Relaxed structures: amorphous SiO2/HfO2 with an oxide layer of 75% Ta and 25% Te

Each slab has the added oxide between SiO2 below and HfO2 above. Learned potentials melted, quenched and relaxed it. DFT then relaxed only its middle, for up to 12 steps.

A slab (Hf24O115Si24Ta6Te2), relaxed in r2SCAN:
171
Lattice="10.5 0 0 0 10.5 0 0 0 30" pbc="T T F"
O 3.967 4.629 5.216
O 3.258 1.998 5.451
O 1.226 3.705 5.508
O 4.621 7.228 5.549
Si 2.859 3.557 5.811
O 6.643 5.344 5.879
Si 5.016 5.669 5.963
O 6.356 9.007 6.214
O 9.648 1.973 6.28
O 9.304 4.615 6.259
O 8.404 7.239 6.317
O 3.869 9.921 6.268
O 8.76 9.915 6.441
Si 10.417 3.417 6.49
Si 4.815 8.59 6.483
Si 8.084 5.656 6.644
Si 3.644 0.997 6.698
Si 7.81 8.662 6.846
Si 8.967 0.831 7.228
O 5.014 1.647 7.287
O 2.965 3.715 7.423
O 4.716 5.544 7.541
O 2.458 1.23 7.84
O 7.546 1.38 7.787
O 0.539 3.223 8.009
O 4.599 8.04 8.012
O 2.336 6.853 8.196
O 8.011 5.58 8.273
Si 6.07 1.26 8.434
Si 2.073 2.758 8.375
Si 3.93 6.607 8.439
O 9.85 0.458 8.523
O 7.625 8.585 8.479
O 5.637 10.237 8.802
O 10.43 6.488 8.996
O 0.984 8.976 9.088
Si 1.256 7.342 9.3
Si 9.043 5.832 9.531
O 6.151 2.233 9.71
Si 6.608 9.278 9.665
Si 10.461 10.075 9.709
O 4.192 6.029 9.893
O 2.357 2.779 9.962
O 9.565 4.545 10.383
O 5.825 8.119 10.473
O 8.255 6.686 10.679
O 1.86 6.78 10.736
O 9.384 9.335 10.743
O 6.781 10.465 10.865
O 0.528 0.483 10.971
Si 6.004 1.438 11.12
Si 3.229 5.978 11.184
O 4.415 1.787 11.414
Si 3.105 2.803 11.412
O 3.281 4.426 11.666
Si 9.757 4.264 11.97
Si 5.348 7.827 11.992
Si 10.039 10.17 12.047
O 9.356 2.724 12.146
O 4.037 6.915 12.236
Si 8.077 6.629 12.286
O 6.801 2 12.388
O 2.293 2.23 12.716
O 0.579 4.677 12.749
O 6.59 7.087 12.717
O 4.948 9.285 12.665
O 8.489 5.099 12.774
O 8.885 0.393 12.93
Si 8.291 1.901 13.038
O 9.059 7.676 13.017
O 0.476 9.394 13.105
O 1.346 7.027 13.753
O 4.18 1.411 14.292
Si 2.837 2.382 14.258
Ta 4.606 10.08 14.318
Te 10.385 7.984 14.356
O 8.142 2.516 14.506
O 2.881 3.933 14.614
Hf 1.292 5.174 14.667
O 6.689 5.101 14.88
O 3.348 8.982 15.036
O 0.01 3.464 15.135
Hf 8.572 4.396 15.063
O 9.883 5.971 15.091
O 6.185 9.699 15.174
O 1.981 1.654 15.491
O 2.305 6.479 16.114
O 7.371 7.278 16.419
Te 0.625 2.36 16.63
Ta 6.237 5.624 16.581
O 4.991 7.19 16.64
Ta 3.102 7.974 16.751
Ta 6.485 8.791 16.907
O 4.824 4.465 17.044
O 7.982 4.5 17.047
O 1.555 9.086 17.084
O 1.133 4.157 17.16
O 4.573 9.515 17.405
O 7.975 9.766 17.35
O 1.536 2.316 18.692
O 6.517 5.608 18.715
O 4.186 2.246 18.8
O 9.592 3.025 18.804
O 2.944 7.796 18.811
O 9.911 5.414 18.944
O 6.396 8.255 18.884
O 6.645 3.123 19.047
Hf 4.781 4.151 19.005
O 9.79 8.184 18.97
Hf 1.082 9.251 18.993
Ta 1.02 4.227 19.137
Ta 8.136 4.39 19.147
O 6.342 0.173 19.213
O 2.809 4.894 19.162
O 10.171 0.182 19.366
Hf 4.572 9.673 19.432
Hf 8.231 9.691 19.363
O 2.603 10.44 19.588
Hf 3.013 1.815 20.295
Hf 9.785 1.857 20.446
Hf 6.364 6.949 20.435
Hf 6.253 1.709 20.485
O 4.723 5.766 20.501
Hf 2.899 6.67 20.511
Hf 9.891 6.895 20.473
O 8.091 5.792 20.578
O 8.134 0.739 20.73
O 1.088 5.691 20.665
O 1.172 8.234 20.844
O 4.585 0.596 20.918
O 1.09 3.039 20.879
O 8.284 3.282 20.895
O 4.636 8.267 20.909
O 8.1 8.341 20.933
O 4.643 3.173 20.985
O 2.897 1.956 22.576
O 6.394 1.958 22.575
O 9.893 1.956 22.572
O 2.897 7.207 22.575
O 6.39 7.207 22.576
O 9.895 7.205 22.572
O 2.898 4.483 22.767
O 6.392 4.484 22.769
O 9.897 4.481 22.767
O 2.898 9.733 22.768
O 6.393 9.735 22.766
O 9.895 9.733 22.767
Hf 1.147 3.368 23.055
Hf 4.645 3.366 23.059
Hf 8.144 3.368 23.056
Hf 1.145 8.619 23.053
Hf 4.646 8.616 23.057
Hf 8.144 8.619 23.056
Hf 2.898 0.702 24.159
Hf 6.396 0.704 24.158
Hf 9.896 0.706 24.156
Hf 2.897 5.953 24.158
Hf 6.394 5.952 24.16
Hf 9.897 5.953 24.155
O 1.142 1.999 24.529
O 4.649 1.997 24.535
O 8.148 1.998 24.531
O 1.143 7.247 24.525
O 4.645 7.246 24.532
O 8.147 7.244 24.526
O 1.149 4.805 24.582
O 4.644 4.803 24.59
O 8.145 4.803 24.582
O 1.148 10.057 24.58
O 4.646 10.054 24.585
O 8.145 10.055 24.582

A slab (Hf24O115Si24Ta6Te2), relaxed in r2SCAN:
171
Lattice="10.5 0 0 0 10.5 0 0 0 30" pbc="T T F"
O 2.502 4.258 5.15
O 5.231 5.897 5.372
O 10.445 3.09 5.568
Si 3.899 4.96 5.799
O 7.493 2.953 5.994
O 7.966 6.501 6.028
O 4.702 3.563 6.127
Si 1.437 3.488 6.163
Si 9.06 3.06 6.508
Si 6.396 6.218 6.516
O 0.376 6.528 6.541
O 2.119 2.193 6.827
O 3.147 6.063 6.772
Si 6.14 3.351 6.876
Si 9.309 6.097 6.911
O 9.16 4.525 7.153
O 5.918 7.503 7.372
O 9.197 1.808 7.542
O 1.319 4.409 7.523
O 6.425 4.864 7.453
Si 1.668 5.991 7.462
O 5.834 2.175 7.946
O 5.696 10.062 8.11
O 3.481 0.656 8.192
Si 2.323 1.757 8.379
O 9.209 6.753 8.36
Si 6.169 8.598 8.531
Si 5.029 0.92 8.61
O 7.749 8.847 8.722
O 0.892 1.212 8.901
O 1.892 6.64 8.942
Si 9.854 1.72 9.024
Si 9.036 8.034 9.287
O 10.443 8.857 9.434
O 2.914 2.669 9.603
O 8.929 0.584 9.748
O 9.575 3.09 9.834
O 5.495 8.074 9.884
O 5.143 1.337 10.174
O 10.454 5.411 10.265
Si 1.335 6.192 10.428
Si 3.94 2.248 10.821
O 8.718 7.598 10.81
Si 0.738 9.037 10.873
O 2.19 9.75 10.942
Si 9.628 4.236 10.984
O 2.252 5.096 11.148
O 1.092 7.512 11.338
O 4.428 3.68 11.419
O 8.201 5.05 11.353
Si 5.221 7.759 11.447
Te 8.457 0.059 11.512
O 4.326 6.432 11.545
O 10.284 9.993 11.808
Si 3.633 5.033 11.947
Si 8.079 6.612 11.928
O 3.426 1.238 11.967
O 4.522 9.115 12.035
O 8.22 1.746 12.105
O 6.608 7.278 12.151
Si 3.214 10.125 12.167
O 10.31 3.642 12.311
Te 6.794 3.352 13.131
O 8.866 6.616 13.311
O 3.438 4.856 13.515
O 2.628 9.964 13.641
Si 10.011 3.099 13.842
O 10.268 1.51 14.018
O 5.72 1.985 13.982
O 8.403 3.536 14.09
O 5.965 4.685 14.223
O 9.418 8.969 14.274
Si 9.167 7.429 14.706
O 7.887 0.621 14.808
Si 4.429 4.934 14.824
O 0.36 3.962 14.904
Ta 9.687 0.104 15.33
Si 2.474 10.146 15.259
O 4.343 6.378 15.455
O 10.35 6.711 15.511
O 2.841 1.182 15.716
Ta 6.315 1.286 15.674
O 7.83 7.425 15.65
O 0.951 9.967 15.697
O 3.976 3.793 15.862
O 3.343 9.046 16.011
O 6.126 9.943 16.238
O 7.299 2.739 16.296
Hf 0.457 5.114 16.506
O 9.86 1.658 16.583
Hf 3.709 7.418 17.049
Ta 7.143 8.581 16.982
O 8.913 9.715 16.963
O 5.113 1.736 17.087
Ta 3.338 2.401 17.078
O 9.16 4.586 17.298
O 2.111 6.151 17.282
O 1.8 3.593 17.535
O 5.677 7.591 17.456
Ta 8.708 2.624 17.588
O 3.086 1.197 18.638
O 7.943 1.175 18.634
O 3.365 8.602 18.829
O 4.104 3.588 18.925
O 4.149 6.056 18.916
O 7.624 8.688 18.876
O 9.997 3.071 19.016
O 0.371 0.68 19.072
O 7.204 3.573 19.079
Hf 2.325 4.952 19.093
O 0.335 5.692 19.109
O 7.219 6.012 19.14
O 0.357 8.684 19.129
Hf 9.196 10.034 19.273
Hf 2.008 10.051 19.416
Hf 8.995 4.903 19.499
Ta 5.655 4.899 19.567
O 5.532 1.172 20.504
Hf 3.792 2.114 20.483
Hf 3.903 7.597 20.548
Hf 0.296 2.089 20.595
Hf 7.287 2.068 20.556
O 2.233 6.323 20.644
Hf 0.413 7.314 20.578
Hf 7.292 7.584 20.597
O 1.991 3.545 20.695
O 9.031 0.983 20.844
O 9.078 6.405 20.836
O 2.129 0.955 20.934
O 5.553 6.212 20.942
O 5.548 3.659 21.03
O 5.579 8.729 21.002
O 8.984 8.883 21.006
O 8.984 3.633 21.103
O 2.121 8.815 21.065
O 0.304 2.447 22.679
O 3.801 2.447 22.68
O 7.303 2.45 22.678
O 0.305 7.698 22.681
O 3.802 7.698 22.682
O 7.306 7.699 22.681
O 0.309 4.975 22.876
O 3.808 4.974 22.875
O 7.308 4.976 22.873
O 0.307 10.224 22.875
O 3.807 10.223 22.875
O 7.307 10.225 22.873
Hf 2.057 3.859 23.165
Hf 5.558 3.861 23.163
Hf 9.058 3.861 23.163
Hf 2.057 9.11 23.167
Hf 5.557 9.111 23.165
Hf 9.057 9.111 23.166
Hf 0.308 1.196 24.263
Hf 3.808 1.197 24.264
Hf 7.308 1.197 24.262
Hf 0.309 6.446 24.266
Hf 3.809 6.444 24.266
Hf 7.309 6.446 24.265
O 2.054 2.489 24.638
O 5.555 2.491 24.634
O 9.055 2.491 24.635
O 2.054 7.739 24.641
O 5.555 7.74 24.637
O 9.057 7.74 24.639
O 2.058 0.048 24.689
O 5.559 0.049 24.688
O 9.057 0.049 24.689
O 2.06 5.298 24.69
O 5.56 5.299 24.689
O 9.059 5.299 24.689

A slab (Hf24O115Si24Ta6Te2), relaxed in r2SCAN:
171
Lattice="10.5 0 0 0 10.5 0 0 0 30" pbc="T T F"
O 4.016 4.548 5.42
O 1.372 5.433 5.539
O 9.2 5.596 5.492
O 5.059 8.904 5.501
O 6.581 5.103 5.626
O 3.246 7.139 5.599
O 7.426 7.683 5.665
O 7.062 10.428 5.738
O 5.934 2.507 5.784
O 8.515 2.015 5.887
O 2.529 9.743 5.878
Si 2.9 5.617 6.007
O 0.161 3.307 6.06
Si 5.436 4.038 6.091
Si 7.759 6.128 6.074
O 0.315 0.647 6.19
Si 0.003 4.905 6.213
Si 3.629 8.592 6.171
Si 6.535 8.962 6.167
Si 7.073 1.446 6.317
Si 9.963 1.967 6.59
Si 1.467 10.311 6.963
O 2.956 5.472 7.633
O 5.168 4.098 7.707
O 7.894 6.068 7.685
O 0.84 8.974 7.681
O 10.377 5.223 7.812
O 3.792 8.636 7.807
O 6.391 8.9 7.806
O 7.075 1.338 7.936
O 2.117 0.875 8.037
O 9.82 1.981 8.21
O 5.305 6.587 8.166
Si 4.356 5.309 8.431
O 4.625 1.343 8.515
Si 5.158 8.145 8.548
Si 9.157 5.873 8.665
O 9.637 7.457 8.961
Si 0.12 8.711 9.115
Si 3.235 0.952 9.189
Si 6.071 1.496 9.202
O 10.005 10.172 9.473
Si 9.806 1.267 9.635
O 6.11 2.885 10.001
O 4.139 4.779 9.971
O 3.249 10.045 10.001
O 5.233 8.2 10.144
O 8.969 5.356 10.192
O 2.878 2.075 10.297
O 1.19 8.443 10.328
O 6.046 0.353 10.352
O 6.48 5.383 10.393
O 0.357 2.152 10.499
O 8.483 1.37 10.552
Si 5.48 4.172 10.715
Si 2.206 9.448 11.086
Si 7.78 5.845 11.198
Si 1.66 1.842 11.356
O 7.505 7.44 11.399
Si 5.967 7.973 11.569
O 1.553 0.259 11.792
Si 5.842 0.365 11.961
Si 8.554 1.018 12.152
O 5.489 3.924 12.325
O 2.999 8.66 12.251
O 5.939 9.331 12.408
O 4.448 0.969 12.502
O 5.089 6.909 12.453
O 8.971 9.986 12.494
O 7.015 1.209 12.658
O 2.044 2.667 12.699
O 7.797 5.149 12.66
O 9.466 2.062 12.937
Te 3.272 6.982 13.096
Si 6.564 4.428 13.51
O 10.379 7.766 13.511
Ta 3.364 1.776 13.811
Ta 9.187 8.97 14.141
Te 0.163 5.446 14.214
O 7.34 3.351 14.47
O 5.735 5.197 14.64
O 7.462 8.285 14.557
O 3.496 7.735 14.759
O 2.639 0.464 14.855
Hf 9.085 2.39 14.856
O 4.321 2.824 14.871
O 0.061 3.668 14.862
O 1.929 5.691 14.851
O 9.369 0.313 14.989
O 9.6 6.011 15.633
O 9.994 8.731 15.998
O 5.124 9.816 16.015
Ta 6.372 8.302 16.199
Hf 5.742 3.897 16.285
O 6.363 1.968 16.472
Hf 3.053 6.443 16.527
O 5.173 6.978 16.632
O 9.836 1.972 16.719
Hf 2.983 10.066 16.669
O 3.889 4.615 16.882
O 7.616 10.124 16.889
Ta 9.649 10.454 17.021
O 7.807 7.523 17.125
O 1.266 6.567 17.334
Hf 9.931 7.11 17.326
O 1.113 0.071 17.351
O 7.228 4.572 17.387
Ta 5.966 0.542 17.556
O 3.217 8.327 17.582
O 3.986 0.602 17.944
O 5.942 8.936 18.293
O 5.197 3.185 18.518
O 9.584 8.969 18.502
Hf 0.189 2.43 18.56
O 2.029 3.268 18.568
O 9.242 0.9 18.744
Ta 3.603 4.169 18.91
O 3.43 6.06 18.889
O 9.586 3.865 19.077
O 9.005 6.489 19.102
Hf 7.855 4.818 19.207
Hf 4.508 7.727 19.159
Hf 7.644 8.034 19.165
O 6.533 0.964 19.269
O 6.277 6.645 19.583
O 0.804 1.271 20.145
Hf 9.697 10.239 20.328
Hf 2.508 0.11 20.423
Hf 5.648 2.326 20.428
O 3.814 8.96 20.508
O 3.968 1.312 20.665
O 7.277 3.597 20.667
O 4.167 3.892 20.69
O 7.946 9.217 20.705
O 0.812 9.251 20.76
O 2.383 5.236 22.406
O 5.885 5.237 22.405
O 9.383 5.236 22.404
O 2.382 10.488 22.417
O 5.885 10.487 22.415
O 9.381 10.488 22.42
O 2.383 2.707 22.605
O 5.881 2.708 22.605
O 9.382 2.709 22.606
O 2.383 7.962 22.61
O 5.882 7.961 22.609
O 9.383 7.961 22.61
Hf 0.633 3.822 22.887
Hf 4.132 3.821 22.889
Hf 7.631 3.823 22.887
Hf 0.633 9.076 22.902
Hf 4.133 9.074 22.9
Hf 7.633 9.075 22.901
Hf 2.382 1.239 24
Hf 5.882 1.236 23.999
Hf 9.381 1.24 24.001
Hf 2.382 6.484 23.992
Hf 5.882 6.484 23.992
Hf 9.382 6.482 23.992
O 0.632 2.384 24.416
O 4.131 2.382 24.42
O 7.63 2.384 24.418
O 0.632 5.188 24.362
O 4.133 5.188 24.362
O 7.635 5.189 24.362
O 0.632 7.628 24.421
O 4.131 7.628 24.422
O 7.63 7.629 24.42
O 0.633 10.442 24.377
O 4.136 10.44 24.374
O 7.63 10.441 24.376

A slab (Hf24O115Si24Ta6Te2), relaxed in r2SCAN:
171
Lattice="10.5 0 0 0 10.5 0 0 0 30" pbc="T T F"
O 4.233 2.712 5.243
O 6.726 3.791 5.173
O 1.91 1.123 5.633
O 9.252 4.657 5.67
O 4.84 5.424 5.837
Si 5.255 3.833 5.859
O 0.233 6.815 5.987
O 0.331 9.541 6.008
Si 3.357 1.663 6.16
Si 7.985 3.82 6.201
O 4.16 0.255 6.387
O 8.288 2.269 6.52
O 8.543 8.26 6.462
Si 10.364 5.351 6.625
Si 10.164 8.204 6.622
Si 1.011 0.326 6.734
O 1.026 4.237 6.768
O 6.202 9.382 6.861
O 4.175 7.852 6.993
Si 4.406 6.244 7.203
Si 4.647 9.438 7.24
O 10.489 1.35 7.44
O 2.946 2.609 7.441
O 5.408 3.419 7.455
Si 7.622 9.087 7.515
O 7.623 4.59 7.592
O 3.037 5.492 7.594
Si 8.918 1.454 7.758
Si 2.288 4.052 7.769
O 8.337 10.475 7.852
O 1.908 10.267 7.959
O 9.9 5.67 8.157
O 10.433 8.205 8.236
Si 6.268 4.406 8.445
O 5.475 5.844 8.412
O 4.267 9.809 8.782
O 7.386 8.302 8.9
O 8.599 2.178 9.156
Si 10.288 6.881 9.163
O 1.883 3.786 9.329
Si 2.79 10.248 9.287
O 6.48 3.714 9.867
O 2.576 1.188 9.995
O 1.011 6.707 10.211
O 9.102 7.046 10.236
O 2.517 9.046 10.307
Si 7.631 2.683 10.35
Si 7.992 8.174 10.41
Si 1.938 2.625 10.455
O 8.504 9.672 10.827
O 6.965 1.369 11.05
O 0.475 2.389 11.094
O 8.577 3.45 11.4
O 2.957 3.081 11.643
Si 3.348 8.588 11.637
O 4.945 8.647 11.601
O 7.161 7.606 11.678
Si 1.172 6.976 11.832
Si 7.874 0.262 11.854
O 2.796 7.115 12.01
Si 9.765 2.634 12.146
O 9.106 1.15 12.489
O 0.622 8.399 12.502
O 0.56 5.729 12.629
Si 6.178 8.461 12.647
O 2.976 9.729 12.692
Te 3.637 1.748 12.853
O 6.916 9.928 12.879
O 10.16 3.447 13.468
O 1.917 1.258 13.568
Ta 1.281 9.817 13.691
O 4.388 3.038 13.945
Si 0.581 4.738 13.925
O 5.773 7.748 14.034
O 2.088 4.207 14.134
O 10.189 10.303 14.636
O 2.147 9.048 15.048
O 4.196 5.794 15.073
O 0.109 5.483 15.261
Si 5.205 7.035 15.416
Ta 3.455 4.074 15.45
Te 9.283 1.185 15.64
O 6.551 1.22 15.882
O 0.324 2.156 15.968
O 3.433 2.1 16.076
O 6.4 6.319 16.284
O 4.407 8.097 16.336
O 5.213 3.728 16.671
O 2.156 4.179 16.818
Ta 5.228 1.669 16.945
Ta 2.715 8.91 16.971
O 1.786 7.35 17.062
O 1.681 0.015 17.217
Ta 0.365 5.699 17.214
O 4.346 0.017 17.344
O 9.266 0.321 17.272
Hf 1.806 2.019 17.343
O 9.848 4.186 17.662
O 9.617 6.974 17.673
Ta 6.037 5.161 17.794
O 4.318 5.634 18.376
O 5.75 1.674 18.826
O 7.095 3.995 18.865
O 3.054 1.786 18.98
O 1.116 5.63 19.02
O 3.148 8.892 18.985
O 0.528 2.085 19.057
O 6.526 6.525 19.1
Hf 9.839 0.256 19.232
O 0.481 8.996 19.246
O 5.605 9.025 19.301
Hf 4.38 0.198 19.456
Hf 4.526 7.307 19.507
Hf 9.476 3.588 19.597
Hf 9.563 7.47 19.674
O 8.475 9.337 19.67
O 8.503 1.695 19.764
O 9.05 5.537 19.885
Hf 6.727 2.357 20.646
Hf 1.887 2.055 20.724
Hf 1.783 8.951 20.747
O 2.904 3.758 20.849
Hf 1.848 5.373 20.819
Hf 7.225 5.479 20.836
O 2.956 7.129 20.781
Hf 6.893 8.933 20.82
O 2.975 0.178 20.954
O 0.378 0.325 21.115
O 5.83 0.391 21.12
O 0.382 3.744 21.131
O 8.166 3.692 21.221
O 5.655 3.951 21.2
O 0.42 7.329 21.224
O 8.115 7.366 21.173
O 5.559 7.308 21.259
O 1.518 2.076 22.87
O 6.768 2.079 22.869
O 1.516 5.567 22.871
O 6.767 5.569 22.871
O 1.514 9.068 22.867
O 6.764 9.072 22.865
O 4.24 2.069 23.07
O 9.489 2.071 23.063
O 4.238 5.567 23.07
O 9.488 5.57 23.067
O 4.236 9.065 23.063
O 9.487 9.071 23.058
Hf 0.102 0.321 23.349
Hf 0.101 7.319 23.35
Hf 5.35 0.317 23.351
Hf 0.105 3.82 23.353
Hf 5.355 3.819 23.357
Hf 5.35 7.317 23.353
Hf 8.015 9.069 24.449
Hf 2.766 2.067 24.457
Hf 8.016 2.069 24.453
Hf 2.764 5.564 24.458
Hf 8.016 5.569 24.456
Hf 2.763 9.063 24.454
O 1.468 0.321 24.823
O 6.719 0.323 24.823
O 1.471 3.819 24.831
O 6.722 3.822 24.832
O 1.467 7.316 24.826
O 6.72 7.324 24.824
O 3.908 0.311 24.876
O 9.16 0.317 24.874
O 3.914 3.815 24.883
O 9.164 3.818 24.877
O 3.909 7.317 24.881
O 9.16 7.323 24.875

A slab (Hf24O115Si24Ta6Te2), relaxed in r2SCAN:
171
Lattice="10.5 0 0 0 10.5 0 0 0 30" pbc="T T F"
O 2.177 1.953 5.038
O 4.917 3.121 5.3
O 10.025 1.533 5.456
O 7.594 2.522 5.553
O 1.139 9.95 5.558
O 7.888 10.375 5.685
Si 1.027 1.058 5.816
Si 3.613 2.255 5.811
O 4.228 0.771 5.985
Si 8.544 1.323 6.101
Si 6.32 3.353 6.137
O 6.665 4.953 6.145
O 7.317 7.693 6.082
O 0.892 7.412 6.297
O 9.104 5.886 6.418
O 3.289 8.769 6.436
O 0.946 4.78 6.639
Si 1.653 8.799 6.605
Si 7.544 6.204 6.725
Si 7.343 9.203 6.685
Si 0.102 6.146 6.947
Si 4.272 9.977 6.955
O 3.107 3.1 7.111
O 5.803 9.532 7.077
O 1.308 1.248 7.422
O 6.145 2.661 7.616
Si 2.081 4.221 7.646
O 8.712 1.345 7.745
O 3.034 5.487 8.002
O 8.376 9.32 7.965
O 1.35 9.315 8.147
O 3.615 0.023 8.34
O 7.179 6.339 8.304
Si 2.012 0.276 8.533
O 10.498 6.438 8.526
O 5.109 4.668 8.801
Si 8.544 0.18 8.869
O 1.167 3.976 8.971
Si 5.797 3.243 9.104
O 9.089 4.593 9.219
Si 3.928 5.656 9.309
Si 0.083 5.082 9.474
Si 7.671 5.3 9.555
O 7.181 0.433 9.767
O 4.085 7.177 9.788
O 2.011 1.03 9.931
O 7.018 3.841 9.946
O 9.818 10.393 9.866
O 5.089 2.063 10.066
Te 0.018 8.652 10.518
O 3.383 4.758 10.56
Si 5.847 0.64 10.693
O 4.714 9.995 10.754
O 7.661 6.274 10.858
O 0.297 5.52 11.01
O 1.81 8.809 10.971
Hf 2.885 2.224 11.349
O 1.259 3.163 11.458
Ta 3.92 8.28 11.5
O 5.764 7.897 11.858
Si 3.981 5.055 12.091
O 5.614 5.241 12.066
Si 6.59 6.534 12.063
O 6.238 0.972 12.246
Si 0.555 4.385 12.186
O 9.615 8.887 12.171
O 3.462 6.582 12.354
O 3.688 3.619 12.709
O 9.7 3.69 12.709
O 2.577 0.998 12.771
O 3.431 9.113 13.154
O 1.275 5.047 13.437
O 7.304 6.633 13.531
Si 2.41 10.234 13.732
O 8.343 2.063 13.808
Si 9.997 8.908 13.789
O 0.905 9.688 13.856
Ta 6.629 1.341 14.092
Si 9.613 2.999 14.191
O 10.174 7.4 14.321
O 5.657 2.803 14.445
O 8.848 9.715 14.603
O 0.225 2.028 14.944
Te 7.083 5.247 14.857
O 5.629 0.022 15.117
O 9.523 4.318 15.147
Hf 0.516 5.83 15.099
O 5.133 5.376 15.169
O 2.757 0.241 15.252
O 2.79 2.962 15.578
O 2.325 6.288 15.724
Ta 4.435 3.705 16.01
O 7.595 1.568 16.061
O 7.559 6.346 16.271
O 4.014 8.528 16.444
Ta 1.425 1.893 16.507
Ta 4.296 10.339 16.486
Hf 8.903 10.37 16.51
O 5.097 2.025 16.864
O 6.552 3.984 16.989
O 10.226 8.788 16.989
O 0.011 5.892 17.133
Si 6.708 2.355 17.19
Hf 3.525 6.686 17.163
O 3.823 4.665 17.436
O 10.462 0.835 17.477
O 2.798 0.864 17.576
O 0.987 3.295 17.573
O 7.521 9.858 17.671
Ta 10.473 7.408 18.129
Hf 7.293 5.673 18.212
O 5.399 6.659 18.338
O 4.962 10.214 18.296
O 2.015 7.261 18.422
O 7.217 1.937 18.604
O 8.572 7.256 18.635
O 8.734 4.489 18.742
Hf 10.461 3.832 19.317
Hf 6.801 0.17 19.445
Hf 3.401 0.407 19.602
Hf 0.052 0.484 19.63
O 1.675 9.773 19.707
O 9.409 2.167 19.84
O 1.71 1.91 19.873
O 8.832 9.963 19.922
O 5.165 1.384 20.101
O 0.022 7.989 20.084
Hf 5.234 7.337 20.238
O 3.846 8.837 20.302
O 0.407 5.498 20.356
O 7.056 6.153 20.43
Hf 2.085 7.798 20.42
O 6.636 8.807 20.415
O 3.531 6.209 20.548
Hf 8.498 8.005 20.52
O 3.629 3.408 21.447
O 7.086 3.439 21.404
O 0.095 3.383 21.53
O 7.194 0.889 21.611
O 0.073 0.789 21.671
O 3.36 0.818 21.661
Hf 5.378 2.408 21.839
Hf 1.897 2.424 21.889
Hf 8.792 2.397 21.854
O 1.825 6.844 22.249
O 5.327 6.843 22.243
O 8.839 6.84 22.247
Hf 0.097 5.307 22.447
Hf 3.597 5.31 22.445
Hf 7.101 5.308 22.445
O 1.846 4.321 22.944
O 5.347 4.324 22.942
O 1.83 9.415 22.925
O 5.335 9.416 22.913
O 8.83 9.411 22.928
O 8.845 4.317 22.953
Hf 0.076 0.013 23.473
Hf 3.577 0.016 23.462
Hf 7.078 0.015 23.474
O 8.837 1.347 23.645
O 1.835 1.351 23.628
O 5.334 1.351 23.63
Hf 5.333 7.752 24.049
Hf 1.833 7.747 24.054
Hf 8.836 7.743 24.055
O 0.087 6.492 24.192
O 3.586 6.496 24.186
O 7.087 6.498 24.183
O 0.082 8.933 24.774
O 3.588 8.938 24.765
O 7.076 8.936 24.774
